Relaxed point defects in Cd5TeSe4 (P3m1)

Each is one defect in a periodic cell, named by the atoms that it adds and removes. Nearby atoms may have rearranged, and its site needn't be the most stable one. Unless it was free, the lattice is the bulk crystal's, which may come from another functional.

One interstitial H atom (Cd40HSe32Te8, charge +1), loosely relaxed in r2SCAN+rVV10:
81
Lattice="8.7477 0 0 4.3739 7.5757 0 0 0 35.7115" pbc="T T T"
Cd 4.457 0.06 0.064
Cd 6.524 3.873 0.231
Cd 4.417 7.512 0.253
Se 8.74 2.523 0.793
Se 4.327 2.558 0.881
Se 10.928 6.256 0.878
Se 6.662 6.375 0.97
Cd 8.716 2.496 3.496
Cd 4.315 2.502 3.555
Cd 6.56 6.298 3.638
Cd 10.893 6.259 3.552
Se 6.543 3.758 4.316
Se 13.095 7.565 4.312
Se 4.388 0.003 4.371
Se 10.895 3.76 4.353
Cd 0.031 0.037 6.984
Cd 4.42 0.041 7.031
Cd 2.212 3.817 7.016
Cd 6.6 3.813 6.987
Se 8.762 2.539 7.807
Se 4.394 2.557 7.807
Se 6.578 6.331 7.782
Se 10.964 6.33 7.808
Cd 6.528 6.288 10.438
Cd 4.341 2.506 10.46
Cd 8.709 2.497 10.461
Cd 10.906 6.288 10.461
Se 6.543 3.782 11.268
Se 10.913 3.776 11.268
Se 8.73 7.565 11.26
Se 13.11 7.561 11.269
Cd 0.039 0.031 13.91
Cd 4.411 0.032 13.902
Cd 2.224 3.821 13.91
Cd 6.595 3.823 13.909
Se 4.394 2.543 14.735
Se 8.767 2.544 14.731
Se 6.584 6.333 14.736
Se 10.955 6.333 14.736
Cd 4.333 2.5 17.366
Cd 8.708 2.497 17.36
Cd 6.521 6.285 17.365
Cd 10.896 6.284 17.367
Se 6.54 3.775 18.205
Se 10.909 3.774 18.209
Se 8.725 7.564 18.2
Se 13.1 7.564 18.205
Cd 0.039 0.043 20.823
Cd 4.405 0.041 20.818
Cd 2.213 3.825 20.829
Cd 6.603 3.826 20.823
Se 8.762 2.546 21.704
Se 4.393 2.553 21.665
Se 6.581 6.338 21.683
Se 10.953 6.342 21.666
Cd 4.351 2.523 24.262
Cd 8.685 2.483 24.308
Cd 6.57 6.312 24.282
Cd 10.919 6.308 24.263
Te 4.391 0.02 25.433
Te 10.911 3.786 25.395
Te 6.536 3.806 25.455
Te 4.379 7.546 25.46
Cd 2.381 3.912 28.142
Cd 4.486 0.083 28.202
Cd 6.512 3.899 28.227
Cd 4.427 7.503 28.235
Se 8.801 2.569 28.881
Se 6.657 6.381 29.103
Se 4.413 2.564 29.167
Se 10.974 6.34 29.168
H 8.915 2.643 30.366
Cd 6.852 6.445 31.685
Cd 4.213 2.594 31.789
Cd 10.934 6.115 31.787
Te 10.586 3.569 32.786
Te 4.572 0.102 32.933
Cd 8.107 2.09 32.981
Te 6.249 4.062 33.068
Te 4.485 7.07 33.094
Cd 2.209 3.804 35.6

One interstitial H atom (Cd40HSe32Te8, charge -1), loosely relaxed in r2SCAN+rVV10:
81
Lattice="8.7477 0 0 4.3739 7.5757 0 0 0 35.7115" pbc="T T T"
Cd 4.416 0.029 0.025
Cd 2.227 3.813 0.007
Se 4.402 2.543 0.864
Se 8.766 2.541 0.861
Se 6.58 6.322 0.862
Se 10.965 6.323 0.865
Cd 4.344 2.506 3.505
Cd 8.716 2.505 3.502
Cd 6.529 6.292 3.503
Cd 10.907 6.292 3.504
Se 6.547 3.782 4.338
Se 10.92 3.781 4.338
Se 8.735 7.569 4.336
Se 13.108 7.572 4.34
Cd 4.41 0.05 6.987
Cd 8.776 0.053 6.99
Cd 6.594 3.836 6.987
Cd 10.966 3.843 6.988
Se 4.389 2.564 7.804
Se 8.766 2.565 7.813
Se 6.577 6.351 7.797
Se 10.951 6.351 7.82
Cd 4.326 2.549 10.464
Cd 8.708 2.539 10.476
Cd 6.517 6.328 10.455
Cd 10.888 6.318 10.487
Se 4.337 0.034 11.259
Se 8.723 0.023 11.268
Se 6.531 3.819 11.268
Se 10.906 3.809 11.295
Cd 4.35 0.098 13.927
Cd 8.761 0.082 13.941
Cd 6.55 3.875 13.938
Cd 10.938 3.864 13.982
Se 8.719 2.594 14.723
Se 10.909 6.406 14.666
Se 4.368 2.592 14.764
Se 6.549 6.378 14.762
Cd 10.803 6.415 17.341
Cd 8.728 2.55 17.407
Cd 4.301 2.562 17.463
Cd 6.486 6.357 17.452
Se 10.886 3.927 18.07
Se 8.647 0.033 18.171
Se 6.535 3.825 18.245
Se 4.312 0.059 18.276
H 2.041 1.6 19.991
Cd 0.704 0.469 20.683
Cd 2.112 3.448 20.773
Cd 6.493 3.774 20.918
Cd 9.018 7.413 20.968
Se 11.199 6.044 21.493
Se 4.43 2.388 21.753
Se 6.694 6.267 21.757
Se 8.533 2.572 21.994
Cd 10.988 6.041 24.06
Cd 4.263 2.385 24.347
Cd 6.63 6.313 24.346
Cd 8.419 2.384 24.578
Te 8.921 7.423 25.438
Te 10.796 3.631 25.463
Te 4.325 7.378 25.486
Te 6.329 3.845 25.598
Cd 2.268 3.779 28.224
Cd 8.833 7.548 28.222
Cd 4.422 7.545 28.252
Cd 6.607 3.802 28.351
Se 8.791 2.493 29.125
Se 4.402 2.468 29.159
Se 6.615 6.331 29.171
Se 10.978 6.265 29.167
Cd 8.705 2.471 31.729
Cd 4.325 2.428 31.767
Cd 10.913 6.225 31.772
Cd 6.529 6.275 31.777
Te 2.163 3.718 32.927
Te 6.529 3.743 32.894
Te 8.747 7.505 32.946
Te 13.093 7.543 32.915
Cd 0.042 0.032 35.708
Cd 6.603 3.817 35.688

One Cd vacancy (Cd39Se32Te8), relaxed in r2SCAN+rVV10:
79
Lattice="-8.7477 0 0 4.3739 -7.5757 0 0 0 35.7115" pbc="T T T"
Cd 4.181 -7.447 0.116
Se -6.75 -1.252 0.694
Se -0.089 -5.032 0.793
Se -2.414 -1.169 0.772
Se -4.408 -4.932 0.903
Cd -6.696 -1.258 3.366
Cd -2.341 -1.22 3.435
Cd -0.081 -5.048 3.453
Cd -4.436 -5.007 3.554
Se -0.158 -7.567 4.282
Se 4.255 -7.568 4.262
Se 2.088 -3.757 4.29
Se -2.238 -3.736 4.304
Cd -4.459 0.001 6.943
Cd -0.07 -0.002 6.926
Cd -2.236 -3.77 6.962
Cd 2.119 -3.775 6.95
Se -0.058 -5.052 7.784
Se -4.432 -5.047 7.76
Se -6.639 -1.256 7.791
Se -2.26 -1.243 7.78
Cd -4.401 -5.063 10.423
Cd -0.026 -5.063 10.445
Cd -2.218 -1.269 10.44
Cd -6.595 -1.274 10.451
Se -2.216 -3.798 11.266
Se 2.164 -3.802 11.273
Se -4.405 -0.012 11.278
Se -0.032 -0.007 11.275
Cd -2.177 -3.814 13.927
Cd 2.2 -3.818 13.935
Cd -4.365 -0.03 13.938
Cd 0.007 -0.029 13.936
Se -4.359 -5.08 14.767
Se 0.01 -5.078 14.763
Se -6.552 -1.293 14.768
Se -2.178 -1.293 14.773
Cd -4.317 -5.101 17.426
Cd 0.044 -5.097 17.423
Cd -6.515 -1.306 17.429
Cd -2.143 -1.308 17.435
Se -6.509 -3.838 18.244
Se -2.136 -3.835 18.269
Se -8.701 -0.048 18.268
Se -4.329 -0.043 18.267
Cd -6.463 -3.86 20.897
Cd -2.094 -3.852 20.932
Cd -8.666 -0.066 20.932
Cd -4.299 -0.054 20.931
Se -6.478 -1.342 21.746
Se -4.282 -5.115 21.764
Se 0.102 -5.103 21.767
Se -2.112 -1.323 21.751
Cd -4.229 -5.14 24.412
Cd 0.184 -5.076 24.416
Cd -6.456 -1.407 24.391
Cd -2.121 -1.331 24.399
Te -2.04 -3.856 25.522
Te -8.639 -0.111 25.492
Te -4.308 -0.05 25.492
Te -6.377 -3.886 25.639
Cd -1.99 -3.834 28.349
Cd -8.494 -0.176 28.303
Cd -4.427 -0.125 28.305
Cd -6.333 -3.8 28.509
Se -2.11 -1.269 29.087
Se -4.077 -5.228 29.238
Se 0.189 -5.144 29.199
Se -6.449 -1.357 29.446
Cd -2.95 -5.877 31.556
Cd -2.736 -1.124 31.611
Cd 0.24 -5.055 31.852
Te -5.101 -0.061 32.706
Te -6.028 -4.261 32.873
Te -1.942 -3.52 32.865
Te 3.589 -6.906 33.015
Cd -0.206 -7.492 35.48
Cd 2.108 -3.818 35.64
Cd -2.238 -3.705 35.672

One interstitial Mg atom (Cd40MgSe32Te8, charge +2), relaxed in r2SCAN+rVV10:
81
Lattice="8.7477 0 0 4.3739 7.5757 0 0 0 35.7115" pbc="T T T"
Cd 4.375 0.091 0.031
Cd 2.214 3.818 0.012
Cd 8.73 0.045 0.151
Cd 6.597 3.869 0.554
Se 10.882 6.325 0.78
Se 8.815 2.545 0.904
Se 4.347 2.563 0.881
Se 6.572 6.443 0.911
Cd 10.857 6.274 3.506
Cd 4.283 2.483 3.6
Cd 8.733 2.484 3.62
Cd 6.512 6.333 3.627
Se 6.521 3.777 4.254
Se 13.045 7.544 4.322
Se 10.899 3.799 4.358
Se 8.731 7.56 4.354
Cd 0.034 0.043 7.015
Cd 4.423 0.045 7.041
Cd 2.228 3.847 7.045
Cd 6.597 3.83 6.958
Se 4.406 2.564 7.782
Se 8.763 2.561 7.766
Se 6.584 6.335 7.763
Se 10.964 6.352 7.816
Cd 4.334 2.491 10.448
Cd 8.694 2.487 10.435
Cd 6.51 6.27 10.432
Cd 10.889 6.276 10.476
Se 10.903 3.758 11.245
Se 8.71 7.555 11.245
Se 13.098 7.556 11.249
Se 6.534 3.767 11.251
Cd 0.054 0.045 13.891
Cd 4.427 0.044 13.886
Cd 2.239 3.833 13.886
Cd 6.616 3.834 13.892
Se 4.408 2.555 14.717
Se 8.784 2.555 14.721
Se 6.596 6.343 14.722
Se 10.969 6.342 14.726
Cd 4.31 2.473 17.335
Cd 8.693 2.474 17.339
Cd 6.504 6.266 17.339
Cd 10.874 6.263 17.348
Se 6.521 3.753 18.187
Se 10.896 3.753 18.209
Se 8.707 7.546 18.209
Se 13.087 7.543 18.202
Cd 0.07 0.056 20.8
Cd 4.421 0.066 20.808
Cd 2.251 3.831 20.807
Cd 6.626 3.839 20.778
Se 4.424 2.57 21.714
Se 8.778 2.562 21.701
Se 6.598 6.332 21.702
Se 10.972 6.352 21.65
Cd 10.897 6.289 24.215
Cd 4.257 2.458 24.284
Cd 8.629 2.481 24.273
Cd 6.498 6.175 24.271
Te 10.849 3.781 25.406
Te 4.353 7.531 25.418
Te 8.696 7.51 25.404
Te 6.48 3.713 25.586
Cd 4.555 0.059 28.113
Cd 2.291 3.952 28.118
Cd 13.061 7.568 28.14
Cd 6.822 3.965 28.288
Se 4.401 2.569 29.159
Se 10.95 6.345 29.199
Se 6.594 6.532 29.244
Se 8.936 2.461 29.254
Mg 2.403 1.405 30.542
Cd 4.747 2.773 31.824
Cd 10.708 6.209 31.827
Cd 8.546 2.415 31.924
Cd 6.41 6.18 31.902
Te 4.231 0.175 32.783
Te 2.231 3.618 32.773
Te 12.975 7.461 32.978
Te 6.715 3.879 33.29

One interstitial Ag atom (AgCd40Se32Te8, charge +1), loosely relaxed in r2SCAN+rVV10:
81
Lattice="8.7477 0 0 4.3739 7.5757 0 0 0 35.7115" pbc="T T T"
Cd 4.434 0.014 0.089
Cd 8.759 0.021 0.137
Cd 10.962 3.852 0.086
Cd 6.585 3.817 0.28
Se 4.354 2.523 0.884
Se 8.794 2.535 0.9
Se 10.952 6.331 0.945
Se 6.584 6.364 0.9
Cd 4.332 2.493 3.572
Cd 8.732 2.494 3.587
Cd 6.533 6.301 3.587
Cd 10.903 6.287 3.625
Se 6.544 3.774 4.327
Se 10.922 3.772 4.378
Se 8.73 7.568 4.377
Se 13.108 7.564 4.375
Cd 0.037 0.029 7.046
Cd 4.405 0.029 7.046
Cd 2.221 3.813 7.047
Cd 6.592 3.813 7.003
Se 4.398 2.543 7.821
Se 8.76 2.544 7.818
Se 6.58 6.319 7.818
Se 10.954 6.329 7.822
Cd 4.346 2.5 10.477
Cd 8.715 2.5 10.475
Cd 6.53 6.283 10.476
Cd 10.905 6.287 10.478
Se 6.546 3.774 11.285
Se 10.919 3.773 11.277
Se 8.731 7.562 11.278
Se 13.108 7.563 11.278
Cd 0.033 0.031 13.924
Cd 4.406 0.031 13.924
Cd 2.22 3.817 13.923
Cd 6.594 3.819 13.93
Se 4.39 2.542 14.745
Se 8.766 2.542 14.745
Se 6.578 6.331 14.746
Se 10.952 6.33 14.74
Cd 4.335 2.493 17.379
Cd 8.714 2.493 17.379
Cd 6.524 6.285 17.38
Cd 10.898 6.282 17.373
Se 6.541 3.771 18.202
Se 10.915 3.774 18.215
Se 8.73 7.558 18.214
Se 13.099 7.558 18.213
Cd 0.029 0.03 20.836
Cd 4.42 0.029 20.836
Cd 2.223 3.831 20.838
Cd 6.598 3.82 20.823
Se 4.394 2.544 21.672
Se 8.767 2.545 21.671
Se 6.581 6.33 21.667
Se 10.954 6.332 21.718
Cd 4.339 2.493 24.27
Cd 8.706 2.486 24.269
Cd 6.519 6.281 24.265
Cd 10.883 6.27 24.329
Te 2.16 3.737 25.44
Te 6.539 3.772 25.425
Te 8.698 7.566 25.438
Te 13.107 7.557 25.426
Cd 0.112 0.071 28.197
Cd 4.348 0.07 28.213
Cd 2.233 3.743 28.214
Cd 6.607 3.82 28.192
Se 10.964 6.334 28.865
Se 4.415 2.549 29.162
Se 8.756 2.547 29.164
Se 6.58 6.308 29.167
Cd 10.961 6.321 31.387
Cd 4.46 2.54 31.777
Cd 8.575 2.559 31.766
Cd 6.506 6.113 31.767
Ag 2.2 1.269 32.639
Te 10.861 3.988 32.928
Te 8.868 7.378 32.933
Te 12.987 7.478 32.974
Te 6.511 3.737 33.119

One interstitial Ag atom (AgCd40Se32Te8, charge -1), relaxed in r2SCAN+rVV10:
81
Lattice="8.7477 0 0 4.3739 7.5757 0 0 0 35.7115" pbc="T T T"
Cd 0.034 0.034 0.034
Cd 4.446 0.046 0.016
Cd 2.252 3.841 0.011
Cd 6.629 3.844 0.137
Se 4.396 2.545 0.907
Se 8.81 2.542 0.908
Se 10.965 6.335 0.917
Se 6.599 6.374 0.91
Cd 4.324 2.486 3.525
Cd 8.715 2.49 3.526
Cd 6.519 6.288 3.528
Cd 10.891 6.277 3.536
Se 6.538 3.77 4.359
Se 10.913 3.771 4.38
Se 8.726 7.558 4.378
Se 13.096 7.558 4.372
Cd 0.047 0.042 6.999
Cd 4.417 0.042 7.004
Cd 2.233 3.829 7.005
Cd 6.606 3.828 6.989
Se 4.403 2.552 7.831
Se 8.775 2.552 7.827
Se 6.588 6.338 7.827
Se 10.963 6.341 7.827
Cd 4.332 2.496 10.469
Cd 8.721 2.499 10.466
Cd 6.526 6.297 10.466
Cd 10.9 6.29 10.461
Se 6.543 3.777 11.246
Se 10.917 3.784 11.289
Se 8.734 7.563 11.288
Se 13.1 7.565 11.283
Cd 0.017 0.026 13.934
Cd 4.431 0.019 13.94
Cd 6.59 3.819 13.884
Cd 10.966 3.852 13.941
Se 4.395 2.548 14.696
Se 8.757 2.552 14.697
Se 6.578 6.324 14.692
Se 10.957 6.338 14.816
Cd 4.359 2.508 17.341
Cd 8.693 2.505 17.345
Cd 6.522 6.274 17.34
Cd 10.898 6.285 17.511
Se 2.167 3.724 18.149
Se 0.016 0.009 18.165
Se 4.312 0.01 18.154
Se 6.542 3.781 18.226
Cd 0.062 0.05 20.826
Cd 4.285 0.079 20.818
Cd 2.2 3.691 20.814
Cd 6.567 3.809 20.89
Se 10.898 6.301 21.172
Se 8.729 2.524 21.748
Se 4.37 2.531 21.765
Se 6.541 6.313 21.755
Cd 11.193 6.465 23.767
Cd 8.718 2.563 24.411
Cd 6.594 6.222 24.413
Cd 4.212 2.42 24.457
Te 10.886 4.083 25.346
Te 8.972 7.374 25.351
Te 4.399 7.57 25.51
Te 6.469 3.709 25.564
Ag 2.355 1.36 26.651
Cd 4.343 0.03 28.274
Cd 2.195 3.737 28.274
Cd 0.153 0.097 28.389
Cd 6.566 3.806 28.407
Se 10.966 6.321 29.048
Se 4.396 2.531 29.24
Se 8.712 2.581 29.302
Se 6.591 6.266 29.309
Cd 10.912 6.278 31.66
Cd 4.247 2.42 31.846
Cd 8.623 2.491 31.901
Cd 6.501 6.149 31.906
Te 10.859 3.802 32.939
Te 8.733 7.465 32.946
Te 13.077 7.515 32.965
Te 6.433 3.67 33.091

One interstitial P atom (Cd40PSe32Te8, charge -1), relaxed in r2SCAN+rVV10:
81
Lattice="8.7477 0 0 4.3739 7.5757 0 0 0 35.7115" pbc="T T T"
Se 4.143 2.498 0.832
Se 8.519 2.512 0.825
Se 6.323 6.33 0.843
Se 10.733 6.337 0.858
Cd 4.124 2.482 3.442
Cd 8.491 2.471 3.434
Cd 6.329 6.281 3.456
Cd 10.711 6.275 3.47
Se 6.336 3.766 4.322
Se 10.704 3.758 4.322
Se 8.538 7.552 4.334
Se 12.914 7.553 4.346
Cd 6.481 3.82 6.939
Cd 10.852 3.816 6.938
Cd 4.297 0.03 6.951
Cd 8.677 0.033 6.961
Se 4.278 2.543 7.806
Se 8.651 2.545 7.813
Se 6.471 6.325 7.818
Se 10.843 6.326 7.808
Cd 4.304 2.503 10.437
Cd 8.676 2.504 10.445
Cd 10.863 6.29 10.438
Cd 6.487 6.29 10.45
Se 6.506 3.779 11.293
Se 10.883 3.78 11.288
Se 8.695 7.569 11.288
Se 13.064 7.569 11.293
Cd 0.044 0.041 13.934
Cd 4.43 0.04 13.927
Cd 2.24 3.829 13.926
Cd 6.611 3.824 13.934
Se 4.408 2.55 14.767
Se 8.788 2.554 14.764
Se 6.597 6.341 14.75
Se 10.969 6.336 14.775
Cd 4.408 2.518 17.421
Cd 8.804 2.527 17.421
Cd 6.605 6.308 17.402
Cd 10.971 6.289 17.432
Se 0.06 0.007 18.216
Se 4.427 0.005 18.24
Se 6.621 3.797 18.22
Se 2.253 3.789 18.287
Cd 0.147 0.058 20.876
Cd 4.487 0.054 20.906
Cd 6.728 3.857 20.88
Cd 2.377 3.842 20.97
Se 4.562 2.557 21.731
Se 8.89 2.567 21.69
Se 6.669 6.354 21.742
Se 11.061 6.384 21.684
Cd 11.137 6.459 24.346
Cd 4.633 2.487 24.411
Cd 8.817 2.558 24.35
Cd 6.689 6.292 24.415
Te 2.385 3.849 25.229
Te 8.901 7.569 25.522
Te 0.178 0.085 25.583
Te 6.754 3.833 25.647
Cd 2.749 3.83 28.003
Cd 8.265 0.174 28.387
Cd 7.83 4.034 28.384
Cd 8.323 7.53 28.378
Se 6.261 6.06 29.038
Se 10.605 6.091 29.014
Se 9.653 2.259 29.343
Se 6.385 2.106 29.355
P 4.072 2.229 29.366
Cd 6.458 6.186 31.64
Cd 7.929 2.296 31.663
Cd 10.738 6.057 31.654
Cd 3.625 2.426 31.834
Te 12.915 7.398 32.793
Te 5.939 3.78 32.945
Te 8.59 7.47 32.87
Te 10.216 3.681 32.973
Cd 8.537 0.021 35.583
Cd 8.538 7.553 35.645
Cd 6.357 3.813 35.673
Cd 10.752 3.835 35.675

One interstitial P atom (Cd40PSe32Te8, charge +1), loosely relaxed in r2SCAN+rVV10:
81
Lattice="8.7477 0 0 4.3739 7.5757 0 0 0 35.7115" pbc="T T T"
Cd 0.069 0.078 0.06
Cd 4.435 0.078 0.062
Cd 2.254 3.841 0.097
Cd 6.626 3.874 0.101
Se 10.983 6.367 0.845
Se 4.437 2.582 0.881
Se 8.79 2.58 0.879
Se 6.611 6.388 0.877
Cd 4.366 2.521 3.533
Cd 8.733 2.519 3.529
Cd 6.547 6.319 3.528
Cd 10.919 6.306 3.501
Se 4.382 0.007 4.323
Se 8.741 0.006 4.322
Se 6.565 3.804 4.325
Se 10.937 3.798 4.319
Cd 0.035 0.029 6.963
Cd 4.418 0.028 6.965
Cd 2.227 3.816 6.962
Cd 6.603 3.819 6.965
Se 4.4 2.541 7.774
Se 8.772 2.54 7.778
Se 6.584 6.333 7.773
Se 10.959 6.326 7.781
Cd 4.333 2.475 10.402
Cd 8.702 2.476 10.407
Cd 6.516 6.267 10.399
Cd 10.891 6.264 10.409
Se 10.908 3.75 11.223
Se 6.532 3.757 11.228
Se 8.718 7.54 11.232
Se 13.093 7.539 11.234
Cd 2.2 3.768 13.839
Cd 6.568 3.789 13.845
Cd 8.76 7.554 13.849
Cd 4.385 7.555 13.852
Se 4.37 2.494 14.685
Se 8.736 2.499 14.673
Se 6.553 6.29 14.719
Se 10.927 6.272 14.696
Cd 4.281 2.41 17.29
Cd 8.63 2.422 17.275
Cd 6.444 6.218 17.334
Cd 10.81 6.168 17.304
Se 12.994 7.494 18.142
Se 6.473 3.695 18.17
Se 10.847 3.655 18.177
Se 8.668 7.484 18.172
Cd 8.611 0.009 20.738
Cd 2.12 3.641 20.778
Cd 6.508 3.652 20.775
Cd 8.693 7.519 20.778
Se 6.428 6.245 21.46
Se 10.841 6.165 21.618
Se 4.306 2.424 21.733
Se 8.657 2.447 21.785
Cd 6.304 6.842 23.914
Cd 10.782 5.977 24.173
Cd 4.688 2.719 24.288
Cd 8.384 2.524 24.413
Te 6.587 4.415 25.421
Te 2.202 3.408 25.583
Te 8.279 0.037 25.677
Te 5.044 0.269 25.762
P 2.444 0.788 25.798
Cd 6.605 3.943 28.257
Cd 0.127 0.087 28.491
Cd 2.232 3.822 28.468
Cd 4.646 0.067 28.628
Se 4.48 2.633 29.176
Se 8.727 2.625 29.155
Se 6.715 6.423 29.164
Se 11.123 6.271 29.36
Cd 8.701 2.515 31.828
Cd 4.508 2.646 31.828
Cd 6.59 6.419 31.821
Cd 10.889 6.202 32.033
Te 8.739 0.005 32.944
Te 4.405 0.121 32.938
Te 2.221 3.652 32.981
Te 6.643 3.927 32.977

One interstitial B atom (BCd40Se32Te8, charge +3), loosely relaxed in r2SCAN+rVV10:
81
Lattice="8.7477 0 0 4.3739 7.5757 0 0 0 35.7115" pbc="T T T"
Cd 8.602 0.147 0.451
Cd 6.59 3.719 0.609
Se 6.516 6.368 0.671
Se 4.244 2.674 1.012
Se 10.909 6.253 1.022
Se 8.875 2.624 1.092
Cd 4.371 0.097 1.243
Cd 6.401 6.271 3.542
Cd 4.196 2.617 3.737
Cd 10.882 6.174 3.739
Cd 8.68 2.486 3.774
Se 8.645 7.567 4.195
Se 6.479 3.792 4.318
Se 13.041 7.535 4.378
Se 10.805 3.755 4.604
Cd 4.389 0.083 7.016
Cd 6.606 3.888 7.032
Cd 0.062 0.088 7.085
Cd 10.972 3.882 7.286
Se 4.432 2.576 7.78
Se 8.738 2.588 7.823
Se 6.6 6.384 7.786
Se 10.944 6.437 7.786
Cd 4.326 2.506 10.467
Cd 8.665 2.51 10.496
Cd 6.503 6.306 10.472
Cd 10.861 6.33 10.468
Se 4.32 0.008 11.244
Se 6.506 3.804 11.244
Se 10.891 3.8 11.186
Se 13.078 7.573 11.234
Cd 2.259 3.895 13.837
Cd 0.074 0.105 13.878
Cd 4.455 0.105 13.886
Cd 6.633 3.902 13.887
Se 4.422 2.619 14.666
Se 8.805 2.618 14.67
Se 6.616 6.409 14.685
Se 10.993 6.394 14.68
Cd 4.3 2.495 17.272
Cd 8.676 2.517 17.283
Cd 6.478 6.304 17.296
Cd 10.863 6.287 17.294
Se 8.69 0.013 18.136
Se 6.499 3.791 18.124
Se 10.895 3.776 18.131
Se 8.698 7.573 18.142
Cd 0.112 0.145 20.719
Cd 4.525 0.145 20.717
Cd 2.325 3.873 20.71
Cd 6.665 3.963 20.695
Se 8.815 2.668 21.575
Se 11.037 6.385 21.578
Se 6.654 6.455 21.612
Se 4.493 2.628 21.667
Cd 8.643 2.712 24.125
Cd 6.197 6.155 24.113
Cd 10.791 6.273 24.117
Cd 4.172 2.326 24.191
Te 8.566 0.149 25.221
Te 8.545 7.38 25.35
Te 10.899 3.782 25.403
Te 6.374 3.732 25.458
Cd 9.559 7.504 27.827
Cd 8.837 0.171 27.91
Cd 7.205 4.45 27.921
Cd 2.169 3.486 28.137
Se 11.343 6.033 28.988
Se 8.585 2.579 29.116
Se 4.025 1.833 29.391
Se 6.334 6.53 29.365
B 3.293 0.136 30.129
Cd 11.15 6.311 31.576
Cd 8.87 2.566 31.706
Te 8.457 7.157 32.104
Cd 4.492 2.341 32.187
Te 2.285 3.835 32.823
Te 8.428 0.228 33.223
Te 6.716 3.32 33.375
Cd 6.025 5.943 33.392
Cd 10.9 3.867 35.649

One interstitial B atom (BCd40Se32Te8, charge +1), loosely relaxed in r2SCAN+rVV10:
81
Lattice="8.7477 0 0 4.3739 7.5757 0 0 0 35.7115" pbc="T T T"
Cd 6.497 3.717 0.789
Se 3.899 2.266 0.871
Se 9.223 2.277 0.915
Se 6.565 6.868 0.944
B 2.163 1.252 0.995
Se 10.858 6.262 0.951
Cd 4.32 2.478 3.602
Cd 8.711 2.468 3.626
Cd 10.853 6.241 3.648
Cd 6.505 6.291 3.649
Se 6.528 3.758 4.349
Se 10.903 3.741 4.414
Se 13.057 7.532 4.38
Se 8.711 7.553 4.409
Cd 6.622 3.84 7.038
Cd 0.054 0.05 7.068
Cd 4.438 0.054 7.094
Cd 2.253 3.835 7.099
Se 4.429 2.565 7.843
Se 8.785 2.562 7.824
Se 6.6 6.347 7.82
Se 10.98 6.348 7.849
Cd 4.322 2.481 10.515
Cd 8.684 2.478 10.498
Cd 6.5 6.265 10.494
Cd 10.879 6.268 10.522
Se 6.525 3.761 11.291
Se 10.892 3.752 11.285
Se 8.702 7.543 11.286
Se 13.086 7.547 11.289
Cd 4.434 0.058 13.948
Cd 2.248 3.843 13.948
Cd 0.064 0.059 13.952
Cd 6.625 3.849 13.955
Se 4.418 2.568 14.748
Se 10.978 6.355 14.744
Se 8.791 2.568 14.754
Se 6.604 6.357 14.756
Cd 4.31 2.478 17.398
Cd 8.684 2.48 17.405
Cd 6.498 6.267 17.407
Cd 10.871 6.267 17.393
Se 6.515 3.757 18.222
Se 10.892 3.761 18.217
Se 8.707 7.546 18.219
Se 13.075 7.545 18.219
Cd 0.06 0.064 20.857
Cd 4.451 0.068 20.856
Cd 2.257 3.862 20.854
Cd 6.624 3.855 20.862
Se 4.417 2.574 21.69
Se 8.799 2.576 21.674
Se 6.61 6.369 21.673
Se 10.98 6.362 21.71
Cd 4.301 2.473 24.303
Cd 8.708 2.473 24.286
Cd 6.503 6.282 24.285
Cd 10.866 6.26 24.329
Te 6.525 3.757 25.382
Te 13.085 7.547 25.437
Te 10.891 3.75 25.468
Te 8.696 7.547 25.462
Cd 6.655 3.853 28.145
Cd 0.115 0.079 28.219
Cd 4.441 0.069 28.246
Cd 2.272 3.842 28.254
Se 11.013 6.376 29.027
Se 4.466 2.586 29.083
Se 8.785 2.58 29.114
Se 6.619 6.324 29.12
Cd 10.981 6.323 31.62
Cd 4.541 2.592 31.694
Cd 8.468 2.588 31.703
Cd 6.511 5.997 31.705
Te 10.906 3.742 32.612
Te 8.71 7.547 32.637
Te 0.063 0.011 32.776
Te 6.527 3.746 33.287
Cd 10.981 4.031 35.304
Cd 8.978 7.51 35.334
Cd 12.853 7.447 35.466
